Relaxed structures from a DFT study of these cases:
- bis(cyclopentadienyl)ruthenium adsorbed on amorphous Al2O3 with 7.2 OH per nm²
- the reaction O-H* + RuCp2 → O-Ru(C5H5)* + CpH (RuCp2 = bis(cyclopentadienyl)ruthenium) on amorphous Al2O3 with 7.2 OH per nm²
- the reaction RuCp2 → Ru(C5H5)* + C5H5* (RuCp2 = bis(cyclopentadienyl)ruthenium) on amorphous Al2O3 with 7.2 OH per nm²

They can include metastable forms and reference structures, such as a clean host or a free molecule. Learned potentials proposed many of the starting structures, and made any amorphous part.

A slab (Al36C10H24O61Ru), relaxed in r2SCAN+rVV10 with the first 52 atoms held:
132
Lattice="10.3634 0 0 -0.0736 10.699 0 0 0 32.5" pbc="T T F"
H 0.559 4.656 6
H 9.607 0.713 6.198
H 5.632 10.403 6.731
O 0.467 5.129 6.828
O 9.748 10.666 6.761
H 9.216 6.821 7.071
O 5.081 10.394 7.52
H 5.85 3.325 7.611
H 1.074 0.032 7.696
O 8.667 6.339 7.703
O 9.895 2.857 7.856
O 7.309 9.059 7.923
O 7.394 1.112 8.008
O 5.21 2.731 8.013
O 2.407 3.369 8.13
Al 9.449 4.684 8.081
Al 1.776 5.05 8.104
O 2.843 6.349 8.106
Al 8.641 10.293 8.097
O 1.708 0.529 8.281
Al 1.059 2.227 8.485
Al 5.694 1.061 8.626
O 7.882 4.029 8.639
O 9.609 8.793 8.656
Al 8.473 2.212 8.85
Al 5.698 9.097 8.78
Al 8.071 7.672 8.858
O 3.776 9.044 9.201
Al 3.864 3.176 9.336
O 0.419 4.942 9.326
O 9.387 0.712 9.424
Al 3.141 7.388 9.432
O 4.031 1.361 9.509
O 6.329 7.542 9.528
Al 2.936 10.63 9.5
O 5.972 10.427 9.972
Al 6.879 4.149 10.114
O 0.801 2.328 10.245
O 5.134 4.168 10.174
Al 10.305 8.272 10.16
O 1.593 7.613 10.329
O 9.011 7.104 10.36
O 7.605 2.534 10.503
O 2.728 4.054 10.619
Al 0.226 0.58 10.739
O 4.096 6.629 10.674
Al 0.954 4.024 10.782
O 1.936 10.629 10.955
O 7.274 5.504 11.122
Al 5.875 6.843 11.183
O 9.971 9.604 11.252
Al 4.009 4.947 11.604
Al 5.871 10.117 11.64
Al 8.896 5.947 11.698
O 10.024 4.534 11.914
Al 7.998 1.821 12.084
Al 1.989 7.255 12.074
O 9.701 1.285 12.235
O 6.374 8.453 12.198
O 4.378 10.516 12.51
O 6.837 0.594 12.564
O 2.486 5.641 12.56
O 5.232 5.972 12.627
O 0.256 7.365 12.609
Al 2.538 10.397 12.703
O 4.534 3.555 12.752
Al 10.103 9.069 12.886
O 2.684 8.543 13.073
O 7.685 3.168 13.166
O 2.311 1.387 13.364
O 8.58 5.886 13.507
O 0.808 10.218 13.592
Al 9.564 4.302 13.736
Al 0.28 1.163 13.771
Al 3.524 2.548 13.803
Al 6.039 3.345 13.761
Al 7.09 8.495 13.881
O 8.832 8.517 13.916
Al 5.405 0.217 14.031
O 0.291 2.909 14.201
Al 2.256 5.339 14.296
Al 5.134 6.145 14.335
H 1.24 3.241 14.428
Al 9.952 6.975 14.438
O 5.116 1.904 14.472
O 0.53 5.45 14.475
O 2.639 3.711 14.761
O 6.492 7.145 14.827
O 6.73 10.01 14.755
O 6.061 4.708 14.915
O 3.478 6.556 14.873
O 3.97 9.932 14.916
Al 2.827 8.323 14.953
Al 7.655 5.608 15.129
O 9.279 1.095 15.163
O 0.958 8 15.153
O 8.703 4.115 15.377
O 8.878 6.691 15.942
H 0.62 8.564 15.866
H 3.976 10.024 15.885
Al 8.02 10.639 15.906
Al 9.592 2.719 16.014
H 1.714 3.053 16.3
H 8.674 7.572 16.327
O 8.937 9.298 16.61
H 5.651 2.285 16.729
O 0.887 2.803 16.734
O 2.993 8.632 16.699
H 5.984 10.329 16.991
H 2.78 7.923 17.305
C 6.716 0.401 17.41
C 6.131 1.743 17.53
H 9.139 9.473 17.534
O 9.153 2.362 17.705
H 8.291 2.227 18.119
H 2.002 10.078 18.327
Ru 0.621 1.812 18.527
C 7.173 0.083 18.767
C 6.321 2.195 18.809
C 1.771 0.134 19.041
H 3.475 1.587 18.954
H 7.503 9.825 19.069
H 6.045 3.172 19.185
C 2.515 1.309 19.366
C 6.962 1.159 19.58
C 0.55 0.145 19.812
H 10.067 10.089 19.798
C 1.729 2.072 20.284
H 7.227 1.233 20.626
C 0.525 1.34 20.585
H 1.989 3.042 20.682
H 10.1 1.655 21.251
